Relaxed point defects in NaGaMg2Te4 (C2/m)

Each is one defect in a periodic cell, named by the atoms that it adds and removes. Nearby atoms may have rearranged, and its site needn't be the most stable one. Unless it was free, the lattice is the bulk crystal's, which may come from another functional.

One Te vacancy (Ga6Mg12Na6Te23, charge +2), relaxed in r2SCAN+rVV10:
47
Lattice="-7.431 4.5029 -7.5735 -0.2303 9.0057 7.7535 7.8917 4.5029 -7.9334" pbc="T T T"
Ga -1.472 9.005 -12.298
Ga 2.975 9.023 -10.736
Mg -0.836 11.397 -10.372
Mg -0.869 6.608 -10.342
Te 1.886 11.319 -9.97
Te 1.86 6.736 -9.921
Te -2.202 9.009 -9.841
Na -3.805 6.635 -7.756
Na 4.063 6.807 -7.786
Te 2.669 13.506 -6.073
Te -4.97 9.009 -6.038
Te 6.339 6.825 -5.678
Te 2.965 9.1 -5.747
Te -1.339 11.123 -5.577
Te -4.965 4.491 -5.477
Te -1.605 6.631 -5.508
Te -1.35 15.678 -5.468
Mg 0.893 7.506 -5.139
Mg 1.387 11.286 -5.042
Mg 1.407 15.687 -4.962
Mg -6.215 6.85 -4.818
Ga -2.636 8.955 -4.739
Ga 2.82 9.007 -3.046
Mg 6.563 11.303 -2.872
Ga -4.824 13.478 -2.927
Mg -1.125 11.231 -2.764
Mg -1.13 6.675 -2.68
Mg -1.106 2.326 -2.575
Te 1.696 2.327 -2.637
Te 1.678 6.653 -2.592
Te 1.613 11.228 -2.233
Te -2.547 8.978 -2.079
Te -6.014 11.25 -2.133
Te 5.125 13.541 -2.095
Te 5.187 9.061 -1.825
Te -2.52 4.522 -1.576
Te -2.497 13.428 -1.644
Na 3.801 6.74 -0.208
Na 3.841 11.249 -0.085
Na -3.877 11.158 0.04
Na -3.768 6.865 0.091
Te 2.712 8.926 1.935
Te -1.573 6.968 2.264
Te -1.884 11.406 2.375
Mg 0.588 10.42 2.613
Mg 1.174 6.702 2.655
Ga -2.913 9.093 3.164

One Mg vacancy (Ga6Mg11Na6Te24, charge -2), relaxed in r2SCAN+rVV10:
47
Lattice="-7.431 4.5029 -7.5735 -0.2303 9.0057 7.7535 7.8917 4.5029 -7.9334" pbc="T T T"
Ga 3.014 8.917 -10.814
Mg -0.92 6.743 -10.434
Mg -0.908 11.321 -10.445
Te 1.81 6.65 -10.069
Te 1.817 11.168 -9.97
Te -2.335 9.03 -9.808
Na 4.004 6.939 -7.838
Na -3.616 6.819 -7.691
Na -3.611 11.182 -7.689
Te 2.745 13.479 -6.131
Te 2.689 4.6 -6.027
Te -4.862 8.965 -5.775
Te -1.359 6.697 -5.701
Te 6.296 6.778 -5.682
Te -4.92 4.452 -5.577
Te 2.783 8.965 -5.609
Te -1.383 11.173 -5.502
Te -1.443 15.767 -5.501
Mg 1.349 11.245 -5.096
Mg 1.322 15.701 -5.109
Ga 5.106 4.541 -4.897
Mg -6.272 6.744 -4.837
Mg 1.199 6.776 -4.785
Ga -2.361 8.797 -4.575
Ga 2.746 9.017 -2.928
Mg 6.539 11.251 -2.874
Ga -4.936 13.533 -2.898
Mg -1.19 2.363 -2.725
Mg -1.123 11.271 -2.71
Te 1.576 2.28 -2.28
Te 1.65 11.406 -2.307
Te 5.137 13.537 -2.236
Te 1.506 6.947 -2.063
Te -6.049 11.271 -2.094
Te -2.282 8.942 -1.981
Te -2.534 4.536 -1.761
Te 5.221 9.056 -1.784
Te -2.548 13.522 -1.707
Na -3.649 6.848 -0.093
Na -3.719 11.036 -0.109
Na 3.774 11.333 -0.097
Te 2.496 9.021 2.007
Te -1.642 11.261 2.212
Te -1.618 6.712 2.264
Mg 1.137 6.693 2.665
Mg 1.103 11.328 2.672
Ga -2.744 8.995 3.023

One Mg vacancy (Ga6Mg11Na6Te24, charge -1, atomic moments summing to 0.6 μB), relaxed in r2SCAN+rVV10:
47
Lattice="-7.431 4.5029 -7.5735 -0.2303 9.0057 7.7535 7.8917 4.5029 -7.9334" pbc="T T T"
Ga 3.013 8.934 -10.792
Mg -0.949 6.766 -10.395
Mg -0.913 11.33 -10.407
Te 1.792 6.681 -10.037
Te 1.829 11.202 -9.952
Te -2.395 9.067 -9.786
Na 4.033 6.875 -7.851
Na -3.668 6.771 -7.694
Te 2.802 13.503 -6.148
Te 2.693 4.606 -5.965
Te -1.309 6.613 -5.853
Te -4.802 8.941 -5.74
Te -4.911 4.451 -5.552
Te 6.298 6.812 -5.648
Te 2.789 8.989 -5.622
Te -1.375 11.147 -5.604
Te -1.446 15.781 -5.471
Mg 1.358 11.296 -5.179
Mg 1.327 15.699 -5.084
Ga 5.128 4.566 -4.879
Mg 1.198 6.806 -4.885
Mg -6.274 6.733 -4.825
Ga -2.241 8.737 -4.762
Ga 2.673 9.183 -2.971
Ga -4.959 13.476 -2.866
Mg 6.553 11.183 -2.827
Mg -1.115 11.33 -2.825
Mg -1.201 2.335 -2.704
Te 1.638 11.555 -2.371
Te 1.556 2.211 -2.236
Te 5.16 13.488 -2.215
Te 1.132 7.225 -2.096
Te -1.987 8.795 -2.095
Te -6.001 11.175 -2.051
Te 5.087 9.026 -1.757
Te -2.528 4.525 -1.749
Te -2.55 13.479 -1.722
Na 3.663 6.704 -0.123
Na 3.754 11.368 -0.07
Na -3.647 6.801 -0.049
Na -3.69 11.137 0
Te 2.507 8.992 2.038
Te -1.602 11.223 2.237
Te -1.587 6.663 2.301
Mg 1.165 6.658 2.716
Mg 1.131 11.309 2.719
Ga -2.705 8.957 3.047

One Ga vacancy (Ga5Mg12Na6Te24, charge -3), relaxed in r2SCAN+rVV10:
47
Lattice="-7.431 4.5029 -7.5735 -0.2303 9.0057 7.7535 7.8917 4.5029 -7.9334" pbc="T T T"
Mg -0.906 6.648 -10.391
Mg -0.95 11.337 -10.415
Te 1.626 11.737 -9.893
Te 1.669 6.313 -9.834
Te -2.297 8.978 -9.724
Na 3.94 11.087 -8.091
Na 4.01 6.943 -8.034
Na -3.606 11.179 -7.702
Na -3.695 6.55 -7.606
Te 2.769 4.523 -6.065
Te 2.781 13.601 -6.056
Te -5.164 4.501 -5.893
Te -4.907 8.906 -5.915
Te 2.757 9.045 -5.745
Te 6.238 6.735 -5.634
Te -1.367 11.214 -5.553
Te -1.39 6.665 -5.466
Te -1.344 15.756 -5.445
Mg 1.366 6.751 -5.088
Mg 1.391 11.365 -5.138
Ga 5.173 4.486 -4.83
Ga -2.518 8.955 -4.715
Mg 1.486 15.895 -4.748
Mg -6.262 6.605 -4.62
Ga 2.676 9.095 -3.053
Mg 6.558 11.172 -2.961
Ga -4.999 13.428 -2.941
Mg -1.1 11.316 -2.75
Mg -1.071 2.41 -2.638
Mg -1.124 6.604 -2.647
Te 1.688 2.226 -2.35
Te 1.636 6.814 -2.288
Te 1.642 11.401 -2.328
Te -6.016 11.107 -2.243
Te 5.275 13.525 -2.202
Te -2.448 8.995 -2.054
Te 5.058 9.069 -1.872
Te -2.599 13.429 -1.766
Te -1.809 4.505 -1.112
Na 3.896 11.338 -0.086
Na -3.985 11.417 0.148
Te 2.503 8.974 1.919
Te -1.655 6.82 2.178
Te -1.627 11.356 2.292
Mg 1.105 6.659 2.552
Mg 1.137 11.285 2.641
Ga -2.729 9.064 3.07

One interstitial Te atom (Ga6Mg12Na6Te25, charge -2), relaxed in r2SCAN+rVV10:
49
Lattice="-7.431 4.5029 -7.5735 -0.2303 9.0057 7.7535 7.8917 4.5029 -7.9334" pbc="T T T"
Ga 3.066 9.113 -11.066
Mg -0.868 6.77 -10.596
Te 1.895 6.864 -10.21
Te -2.433 8.993 -10.194
Mg -0.512 11.075 -10.138
Na 3.405 10.93 -7.875
Na 3.881 6.923 -7.791
Na -3.306 7.024 -7.695
Te 0.262 9.938 -7.745
Na -2.8 10.928 -7.648
Te 2.585 4.548 -6.217
Te 2.687 13.381 -6.058
Te -4.792 9.146 -5.99
Te -4.791 4.477 -5.808
Te 6.279 6.799 -5.806
Te -1.324 15.744 -5.669
Mg -6.298 6.77 -5.405
Te 2.958 8.915 -5.359
Mg 1.038 11.019 -5.303
Ga 5.123 4.526 -5.206
Te -1.363 6.903 -5.228
Mg 1.421 15.734 -5.226
Te -1.692 11.606 -4.855
Mg 1.401 6.734 -4.814
Ga -2.56 9.167 -4.43
Mg 6.55 11.16 -2.954
Ga 2.909 8.94 -2.766
Ga -4.861 13.584 -2.813
Mg -1.157 2.238 -2.652
Te -5.695 7.042 -2.737
Mg -1.062 6.765 -2.447
Te 1.71 11.253 -2.288
Te 1.586 2.301 -2.161
Te -6.005 11.278 -2.162
Mg -1.031 11.276 -2.217
Te 5.13 13.442 -2.241
Te 1.682 6.71 -1.982
Te -2.538 4.486 -1.701
Te 5.376 8.935 -1.734
Te -2.522 8.995 -1.744
Te -2.479 13.648 -1.523
Na 3.817 11.201 -0.108
Na -3.888 11.161 0.093
Te 2.527 9.133 2.092
Te -1.622 6.714 2.165
Te -1.644 11.239 2.286
Mg 1.138 6.799 2.583
Mg 1.098 11.375 2.77
Ga -2.798 8.942 3.014

One interstitial Te atom (Ga6Mg12Na6Te25, charge -1, atomic moments summing to 0.6 μB), relaxed in r2SCAN+rVV10:
49
Lattice="-7.431 4.5029 -7.5735 -0.2303 9.0057 7.7535 7.8917 4.5029 -7.9334" pbc="T T T"
Ga 3.106 9.029 -11.003
Mg -0.866 6.718 -10.606
Te 2.144 11.401 -10.469
Mg -0.733 11.238 -10.343
Te 1.885 6.824 -10.143
Te -2.369 8.957 -10.056
Na 3.962 6.815 -7.83
Te 0.284 10.532 -7.791
Na 3.763 11.051 -7.778
Na -3.396 6.889 -7.692
Na -3.189 11.042 -7.724
Te 2.64 4.523 -6.161
Te 2.779 13.463 -6.043
Te -4.871 9.032 -5.929
Te -4.785 4.468 -5.745
Te 6.243 6.807 -5.686
Te -1.326 15.759 -5.665
Te 2.867 8.934 -5.482
Mg -6.332 6.701 -5.254
Te -1.367 6.817 -5.322
Mg 1.216 11.2 -5.199
Mg 1.414 15.743 -5.184
Ga 5.115 4.493 -5.086
Te -1.645 11.4 -5.061
Mg 1.388 6.713 -4.863
Ga -2.595 9.028 -4.479
Ga 2.828 9.014 -2.874
Mg 6.548 11.21 -2.899
Ga -4.861 13.511 -2.849
Mg -1.085 2.251 -2.662
Mg -1.076 6.729 -2.521
Mg -1.06 11.218 -2.361
Te 1.674 11.326 -2.299
Te 1.651 2.254 -2.196
Te 5.156 13.499 -2.192
Te -6.011 11.233 -2.118
Te 1.658 6.76 -2.046
Te -2.535 8.953 -1.802
Te 5.237 9.003 -1.78
Te -2.49 4.461 -1.669
Te -2.462 13.563 -1.621
Na 3.784 11.225 -0.106
Na -3.826 11.201 0.089
Te 2.555 9.046 2.056
Te -1.613 6.759 2.223
Te -1.583 11.285 2.283
Mg 1.138 6.745 2.636
Mg 1.151 11.307 2.746
Ga -2.737 9.02 3.061

One interstitial Na atom (Ga6Mg12Na7Te24, charge +1), relaxed in r2SCAN+rVV10:
49
Lattice="-7.431 4.5029 -7.5735 -0.2303 9.0057 7.7535 7.8917 4.5029 -7.9334" pbc="T T T"
Ga 2.998 9.076 -10.726
Mg -0.942 6.733 -10.492
Mg -0.947 11.385 -10.466
Te 1.803 6.838 -9.883
Te 1.797 11.309 -9.872
Te -2.315 9.056 -9.764
Na 4.16 6.753 -7.869
Na 0.213 9.052 -7.671
Na -3.641 6.7 -7.645
Te 2.843 4.544 -6.057
Te 2.792 13.611 -6.06
Te -4.896 9.036 -5.929
Te 6.331 6.848 -5.672
Te 2.822 9.067 -5.734
Te -1.269 6.823 -5.63
Te -1.275 11.278 -5.625
Te -1.312 15.8 -5.521
Te -4.854 4.574 -5.447
Mg 1.477 6.729 -5.015
Mg 1.47 11.402 -5.013
Mg 1.407 15.798 -4.979
Ga 5.257 4.561 -4.901
Mg -6.267 6.854 -4.787
Ga -2.492 9.05 -4.781
Ga 2.701 9.071 -3.024
Mg 6.551 11.303 -2.868
Ga -4.923 13.542 -2.88
Mg -1.111 6.774 -2.777
Mg -1.112 11.318 -2.765
Mg -1.09 2.34 -2.712
Te 1.652 2.316 -2.276
Te 1.61 6.795 -2.24
Te 1.606 11.344 -2.235
Te 5.131 13.585 -2.226
Te -2.538 9.045 -2.133
Te -6.033 11.275 -2.077
Te 5.115 9.082 -1.87
Te -2.474 4.577 -1.666
Te -2.503 13.518 -1.713
Na 3.806 6.861 -0.07
Na 3.864 11.32 -0.092
Na -3.72 6.886 0.072
Na -3.811 11.323 0.086
Te 2.586 9.042 2.025
Te -1.572 11.349 2.235
Te -1.582 6.798 2.26
Mg 1.156 6.773 2.691
Mg 1.17 11.323 2.673
Ga -2.678 9.081 3.038

One interstitial Mg atom (Ga6Mg13Na6Te24, charge +2), relaxed in r2SCAN+rVV10:
49
Lattice="-7.431 4.5029 -7.5735 -0.2303 9.0057 7.7535 7.8917 4.5029 -7.9334" pbc="T T T"
Ga 3.012 8.996 -10.79
Mg -0.78 6.874 -10.392
Mg -0.89 11.283 -10.344
Te 1.907 6.703 -9.986
Te 1.856 11.241 -9.983
Te -2.356 8.986 -9.725
Na 4.105 6.793 -7.808
Na 4.052 11.149 -7.795
Na -3.586 6.642 -7.661
Te 2.725 4.537 -6.088
Te 2.801 13.489 -6.135
Te -4.961 8.934 -5.932
Te 2.806 8.997 -5.651
Te 6.234 6.78 -5.581
Te -1.29 11.109 -5.59
Te -1.283 15.889 -5.565
Te -4.881 4.477 -5.539
Te -1.411 6.736 -5.495
Mg 1.328 6.767 -5.036
Mg 1.488 11.32 -5.002
Mg 1.499 15.658 -5.01
Ga 5.033 4.59 -4.791
Mg -6.343 6.707 -4.844
Mg -2.469 13.497 -4.829
Ga -2.643 8.902 -4.657
Ga 2.759 8.972 -2.985
Mg 6.472 11.178 -2.838
Ga -5.201 13.483 -2.809
Mg -1.165 2.289 -2.704
Mg -1.15 6.711 -2.675
Mg -1.047 11.08 -2.654
Te 1.59 2.297 -2.215
Te 1.578 6.72 -2.238
Te 1.629 11.269 -2.222
Te 5.129 13.509 -2.224
Te -2.632 8.969 -2.018
Te -6.084 11.174 -2.01
Te -2.52 13.483 -1.977
Te -2.499 4.493 -1.65
Te 5.124 8.981 -1.707
Na 3.852 11.418 -0.158
Na 3.76 6.64 -0.128
Na -3.798 11.294 0.088
Te 2.315 8.977 1.988
Te -1.603 11.256 2.241
Te -1.618 6.682 2.292
Mg 1.102 11.41 2.746
Mg 1.087 6.549 2.773
Ga -2.703 8.976 3.043

One interstitial Mg atom (Ga6Mg13Na6Te24, charge +1, atomic moments summing to 0.6 μB), relaxed in r2SCAN+rVV10:
49
Lattice="-7.431 4.5029 -7.5735 -0.2303 9.0057 7.7535 7.8917 4.5029 -7.9334" pbc="T T T"
Ga 3.011 9.023 -10.812
Mg -0.881 11.268 -10.373
Mg -0.73 6.848 -10.316
Te 1.966 6.724 -10.009
Te 1.861 11.263 -10.004
Te -2.335 8.978 -9.718
Na 4.121 6.753 -7.814
Na 4.065 11.179 -7.809
Na -3.635 6.663 -7.704
Te 2.726 4.48 -6.084
Te 2.798 13.5 -6.138
Te -4.968 8.988 -5.916
Te 2.781 8.988 -5.72
Te -4.904 4.492 -5.56
Te 6.238 6.732 -5.603
Te -1.425 6.767 -5.532
Te -1.336 11.189 -5.525
Te -1.321 15.807 -5.492
Mg 1.324 6.734 -5.095
Mg 1.465 11.315 -5.046
Mg 1.473 15.669 -5.031
Mg -6.334 6.747 -4.866
Ga 5.04 4.536 -4.79
Ga -2.633 8.945 -4.666
Mg -2.662 13.496 -4.582
Ga 2.766 8.946 -3.046
Mg 6.465 11.152 -2.859
Mg -1.195 2.303 -2.712
Mg -1.135 6.708 -2.715
Ga -5.213 13.488 -2.683
Mg -0.978 11.113 -2.594
Te 1.596 6.695 -2.309
Te 1.711 11.254 -2.278
Te 1.49 2.422 -2.168
Te 5.134 13.492 -2.224
Te -2.58 8.981 -2.022
Te -6.166 11.052 -1.961
Te 5.123 8.948 -1.783
Te -2.265 13.488 -1.769
Te -2.513 4.518 -1.667
Na 3.728 6.71 -0.119
Na 3.851 11.305 -0.121
Na -3.804 11.321 0.046
Te 2.291 8.987 1.771
Te -1.611 11.253 2.235
Te -1.603 6.697 2.27
Mg 1.12 6.658 2.816
Mg 1.115 11.317 2.79
Ga -2.702 8.976 3.041

One interstitial Ga atom (Ga7Mg12Na6Te24, charge +3), relaxed in r2SCAN+rVV10:
49
Lattice="-7.431 4.5029 -7.5735 -0.2303 9.0057 7.7535 7.8917 4.5029 -7.9334" pbc="T T T"
Ga 3.063 8.998 -10.828
Mg -0.854 11.279 -10.371
Mg -0.663 6.935 -10.297
Te 2.01 6.681 -10.003
Te 1.891 11.22 -9.987
Te -2.332 8.983 -9.705
Na 4.175 6.893 -7.797
Na 4.092 11.071 -7.795
Na -3.564 6.677 -7.642
Te 2.89 13.478 -6.198
Te 2.774 4.564 -6.127
Te -4.936 8.969 -5.949
Te -4.876 4.455 -5.583
Te 6.296 6.669 -5.614
Te 2.83 9.046 -5.627
Te -1.348 6.907 -5.545
Te -1.275 11.272 -5.533
Te -1.266 15.763 -5.512
Mg 1.388 6.791 -5.018
Mg 1.589 15.595 -5.011
Mg 1.574 11.399 -4.944
Ga 5.019 4.561 -4.756
Mg -6.28 6.715 -4.839
Ga -2.419 13.516 -4.735
Ga -2.661 8.981 -4.629
Ga 2.801 8.988 -2.961
Mg 6.496 11.166 -2.921
Mg -1.13 2.323 -2.814
Mg -1.126 6.77 -2.708
Ga -5.268 13.518 -2.711
Mg -0.968 11.047 -2.546
Te 5.21 13.53 -2.314
Te 1.617 2.366 -2.215
Te 1.594 6.747 -2.226
Te 1.694 11.293 -2.175
Te -2.644 8.997 -2.005
Te -6.067 11.186 -1.97
Te -2.469 13.51 -2.042
Te -2.436 4.515 -1.735
Te 5.181 8.987 -1.73
Na 3.806 6.658 -0.154
Na 3.998 11.512 -0.223
Na -3.75 11.33 0.098
Te 2.507 9.002 2.04
Te -1.454 11.212 2.125
Te -1.484 6.697 2.207
Mg 1.213 11.446 2.74
Mg 1.187 6.569 2.809
Ga -2.607 8.967 2.963

One interstitial Ga atom (Ga7Mg12Na6Te24, charge +1), relaxed in r2SCAN+rVV10:
49
Lattice="-7.431 4.5029 -7.5735 -0.2303 9.0057 7.7535 7.8917 4.5029 -7.9334" pbc="T T T"
Ga 2.98 9.041 -10.686
Mg -0.979 6.662 -10.486
Mg -0.98 11.33 -10.431
Te 1.764 6.811 -9.844
Te -2.339 8.988 -9.755
Te 1.765 11.267 -9.831
Na 4.161 6.709 -7.866
Na -3.688 6.654 -7.663
Ga 0.227 8.989 -7.75
Te 2.807 4.481 -6.092
Te 2.765 13.579 -6.045
Te -4.943 8.975 -5.94
Te 2.801 9.024 -5.767
Te -1.294 6.761 -5.69
Te -1.303 11.218 -5.675
Te 6.299 6.789 -5.634
Te -1.334 15.749 -5.511
Te -4.859 4.534 -5.4
Mg 1.45 6.68 -5.076
Mg 1.44 11.351 -5.04
Mg 1.383 15.767 -4.952
Ga 5.201 4.498 -4.893
Mg -6.296 6.803 -4.756
Ga -2.514 8.987 -4.833
Ga 2.696 9.017 -3.054
Ga -4.951 13.477 -2.879
Mg -1.131 6.719 -2.826
Mg -1.148 11.259 -2.816
Mg 6.522 11.26 -2.847
Mg -1.12 2.299 -2.709
Te 1.624 2.258 -2.289
Te 1.594 6.728 -2.305
Te 1.572 11.276 -2.262
Te -2.57 8.983 -2.186
Te 5.096 13.545 -2.216
Te -6.06 11.212 -2.069
Te 5.089 9.035 -1.852
Te -2.53 13.443 -1.717
Te -2.481 4.543 -1.649
Na 3.737 6.808 -0.08
Na 3.828 11.26 -0.093
Na -3.739 6.857 0.083
Na -3.828 11.258 0.087
Te 2.565 8.977 2.028
Te -1.596 11.309 2.238
Te -1.622 6.756 2.283
Mg 1.122 6.714 2.698
Mg 1.145 11.263 2.661
Ga -2.706 9.046 3.051

One interstitial Ga atom (Ga7Mg12Na6Te24, charge +2, atomic moments summing to 0.6 μB), relaxed in r2SCAN+rVV10:
49
Lattice="-7.431 4.5029 -7.5735 -0.2303 9.0057 7.7535 7.8917 4.5029 -7.9334" pbc="T T T"
Ga 3.057 9.015 -10.804
Mg -0.709 6.909 -10.358
Mg -0.831 11.305 -10.336
Te 1.979 6.719 -9.985
Te 1.912 11.259 -9.988
Te -2.31 9.017 -9.716
Na 4.18 6.812 -7.807
Na 4.093 11.136 -7.806
Na -3.567 6.685 -7.675
Te 2.855 13.498 -6.166
Te 2.8 4.55 -6.091
Te -4.899 8.969 -5.935
Te 2.834 9.017 -5.651
Te -4.854 4.495 -5.554
Te 6.294 6.831 -5.574
Te -1.227 11.104 -5.571
Te -1.357 6.721 -5.512
Te -1.218 15.935 -5.542
Mg 1.381 6.765 -5.046
Mg 1.557 11.357 -4.972
Mg 1.569 15.656 -5.005
Ga 5.095 4.638 -4.78
Mg -6.282 6.748 -4.847
Ga -2.399 13.516 -4.821
Ga -2.582 8.89 -4.662
Ga 2.803 8.975 -2.982
Mg 6.498 11.187 -2.885
Mg -1.14 2.306 -2.766
Ga -5.172 13.511 -2.773
Mg -1.09 6.723 -2.682
Mg -0.985 11.086 -2.629
Te 5.16 13.523 -2.284
Te 1.594 2.337 -2.208
Te 1.639 6.715 -2.25
Te 1.69 11.27 -2.197
Te -2.582 8.973 -2.025
Te -6.081 11.195 -1.979
Te -2.453 13.508 -2.004
Te -2.449 4.504 -1.68
Te 5.175 8.999 -1.724
Na 3.945 11.427 -0.158
Na 3.808 6.699 -0.111
Na -3.761 11.329 0.064
Te 2.405 8.996 2.002
Te -1.538 6.694 2.241
Te -1.519 11.257 2.173
Mg 1.161 6.572 2.806
Mg 1.177 11.431 2.755
Ga -2.635 8.986 2.986

Te in place of one Na atom (Ga6Mg12Na5Te25, charge +1), relaxed in r2SCAN+rVV10:
48
Lattice="-7.431 4.5029 -7.5735 -0.2303 9.0057 7.7535 7.8917 4.5029 -7.9334" pbc="T T T"
Mg -0.895 11.389 -10.659
Ga 2.87 8.85 -10.579
Mg -0.999 6.914 -10.495
Te -2.419 9.203 -10.088
Te 1.782 11.193 -9.951
Te 1.664 6.627 -9.785
Na 4.061 6.756 -7.847
Na -3.546 11.182 -7.768
Na 3.97 11.267 -7.814
Te -3.6 6.768 -7.671
Te 2.785 4.523 -6.233
Te 2.783 13.524 -6.025
Te 6.461 6.882 -5.911
Te -4.888 8.906 -5.889
Te 2.704 9.008 -5.757
Te -1.321 15.823 -5.562
Te -1.471 6.751 -5.499
Te -1.436 11.374 -5.367
Te -4.774 4.314 -5.247
Mg 1.358 6.679 -5.184
Ga 5.255 4.659 -5.116
Mg 1.349 11.315 -5.043
Mg 1.358 15.633 -4.855
Mg -6.2 6.596 -4.836
Ga -2.495 9.071 -4.664
Ga 2.701 8.995 -3.092
Mg 6.543 11.202 -2.894
Ga -4.932 13.455 -2.911
Mg -1.127 2.328 -2.572
Mg -1.246 6.681 -2.61
Mg -1.044 11.212 -2.569
Te 1.508 6.724 -2.365
Te 1.697 2.263 -2.258
Te -5.995 11.154 -2.211
Te 1.667 11.281 -2.236
Te 5.186 13.508 -2.18
Te -2.591 9.014 -2.011
Te 5.109 8.993 -1.913
Te -2.541 13.613 -1.682
Te -2.554 4.487 -1.53
Na 3.922 11.25 -0.127
Na -3.883 11.337 0.191
Te 2.595 9.006 2.008
Te -1.671 6.731 2.233
Te -1.51 11.292 2.362
Mg 1.04 6.814 2.564
Mg 1.245 11.336 2.602
Ga -2.701 9.019 3.088

Te in place of one Na atom (Ga6Mg12Na5Te25, charge +3), relaxed in r2SCAN+rVV10:
48
Lattice="-7.431 4.5029 -7.5735 -0.2303 9.0057 7.7535 7.8917 4.5029 -7.9334" pbc="T T T"
Ga 3.073 9.145 -10.846
Mg -0.686 6.698 -10.494
Te 2.064 6.79 -10.254
Mg -0.911 11.307 -10.243
Te 1.845 11.329 -10.016
Te -2.258 8.835 -9.645
Na 4.059 6.755 -7.844
Na 4.008 11.199 -7.822
Te -3.6 6.763 -7.663
Te 2.759 13.498 -6.151
Te 2.706 4.449 -6.097
Te -4.933 8.944 -5.917
Te 2.695 9.067 -5.759
Te -4.946 4.676 -5.689
Te -1.381 6.917 -5.593
Te -1.384 15.692 -5.496
Te 6.058 6.724 -5.435
Te -1.507 11.451 -5.274
Mg 1.374 15.715 -5.265
Mg 1.445 6.724 -5.132
Mg 1.295 11.354 -5.049
Ga 5.05 4.368 -4.85
Mg -6.515 6.815 -4.839
Ga -2.541 9.127 -4.643
Ga 2.789 9.034 -3.092
Mg 6.599 11.166 -2.887
Ga -4.89 13.394 -2.935
Mg -1.214 2.286 -2.629
Mg -1.07 6.737 -2.625
Mg -0.985 11.121 -2.509
Te 1.662 6.729 -2.349
Te -5.923 11.07 -2.304
Te 1.707 11.314 -2.258
Te 1.614 2.097 -2.165
Te 5.196 13.451 -2.181
Te -2.566 8.95 -2.009
Te 5.135 9.022 -1.787
Te -2.476 4.558 -1.663
Te -2.499 13.578 -1.66
Na 3.886 11.322 -0.12
Na 3.806 6.819 -0.046
Na -3.805 11.198 0.043
Te 2.567 9.068 2.005
Te -1.705 6.699 2.254
Te -1.659 11.286 2.341
Mg 0.985 6.898 2.504
Mg 1.071 11.28 2.617
Ga -2.785 8.979 3.084

Te in place of one Na atom (Ga6Mg12Na5Te25, charge -1), loosely relaxed in r2SCAN+rVV10:
48
Lattice="-7.431 4.5029 -7.5735 -0.2303 9.0057 7.7535 7.8917 4.5029 -7.9334" pbc="T T T"
Ga 2.844 9.043 -10.383
Mg -0.957 11.33 -10.411
Mg -1.054 6.775 -10.218
Te 1.789 11.401 -10.017
Te 1.722 6.751 -9.838
Te -2.403 9.105 -9.735
Na 4.187 6.713 -7.901
Te -6.01 4.451 -6.72
Te 2.794 4.573 -6.098
Te -4.872 8.927 -6.059
Te 2.783 13.634 -6.01
Te -1.229 6.867 -5.755
Te 2.865 9.137 -5.762
Te 6.265 6.864 -5.616
Te -1.338 11.342 -5.581
Te -1.456 15.732 -5.276
Mg 1.447 6.85 -5.139
Mg 1.388 11.365 -5.087
Mg -6.23 6.704 -4.992
Mg 1.365 15.901 -4.969
Ga -2.476 9.028 -4.896
Te -3.963 4.491 -4.799
Ga 5.163 4.576 -4.817
Ga 2.751 9.117 -3.088
Mg 6.577 11.235 -2.98
Mg -1.009 2.333 -2.863
Mg -1.106 6.751 -2.935
Ga -4.889 13.506 -2.864
Mg -1.149 11.372 -2.767
Te 1.714 2.32 -2.322
Te 1.62 6.849 -2.326
Te 1.615 11.368 -2.276
Te 5.232 13.568 -2.287
Te -2.509 9.017 -2.21
Te -6.017 11.165 -2.227
Te 5.137 9.102 -1.864
Te -2.376 4.544 -1.615
Te -2.547 13.471 -1.58
Na 3.812 6.803 -0.12
Na 3.908 11.33 -0.071
Na -3.782 6.984 -0.01
Na -3.91 11.288 0.063
Te 2.632 8.965 2.02
Te -1.401 11.143 2.044
Te -1.569 6.725 2.158
Mg 1.206 6.649 2.568
Mg 1.292 11.286 2.672
Ga -2.641 9.007 2.969

Te in place of one Mg atom (Ga6Mg11Na6Te25, charge +2), loosely relaxed in r2SCAN+rVV10:
48
Lattice="-7.431 4.5029 -7.5735 -0.2303 9.0057 7.7535 7.8917 4.5029 -7.9334" pbc="T T T"
Ga 2.863 9.063 -10.84
Mg -0.919 11.293 -10.572
Mg -1.019 6.8 -10.548
Te 1.799 11.357 -10.113
Te 1.699 6.869 -9.964
Te -2.442 9.1 -9.876
Na 4.02 6.424 -7.993
Na -3.713 6.725 -7.764
Na 3.793 11.047 -7.774
Na -3.325 11.386 -7.569
Te 2.683 4.475 -6.102
Te 2.699 13.497 -6.114
Te -4.83 8.97 -6.026
Te 6.207 6.84 -5.793
Te 2.709 8.955 -5.677
Te -4.921 4.554 -5.564
Te -1.36 15.821 -5.572
Te -1.318 11.183 -5.364
Ga 5.134 4.563 -4.991
Mg 1.392 6.656 -4.973
Mg -6.38 6.816 -4.989
Mg 1.364 15.739 -5.02
Mg 1.424 11.296 -4.911
Te -1.447 6.608 -4.59
Ga -2.615 9.054 -4.605
Ga 2.922 9.067 -3.053
Mg 6.67 11.177 -3.096
Ga -4.819 13.468 -2.949
Mg -1.19 2.239 -2.809
Mg -1.132 11.322 -2.572
Te 5.156 13.372 -2.415
Te 1.553 2.127 -2.317
Te -5.831 11.085 -2.284
Te 1.945 6.682 -2.186
Te 1.599 11.145 -2.107
Te 5.309 9.061 -1.902
Te -2.926 9.207 -1.939
Te -0.928 6.964 -1.828
Te -2.736 4.298 -1.606
Te -2.48 13.578 -1.644
Na 3.929 11.295 -0.146
Na -3.974 11.493 0.227
Te -1.531 6.759 1.984
Te 2.685 9.021 1.961
Te -1.593 11.264 2.133
Mg 1.223 6.757 2.463
Mg 1.136 11.208 2.625
Ga -2.731 8.994 2.862
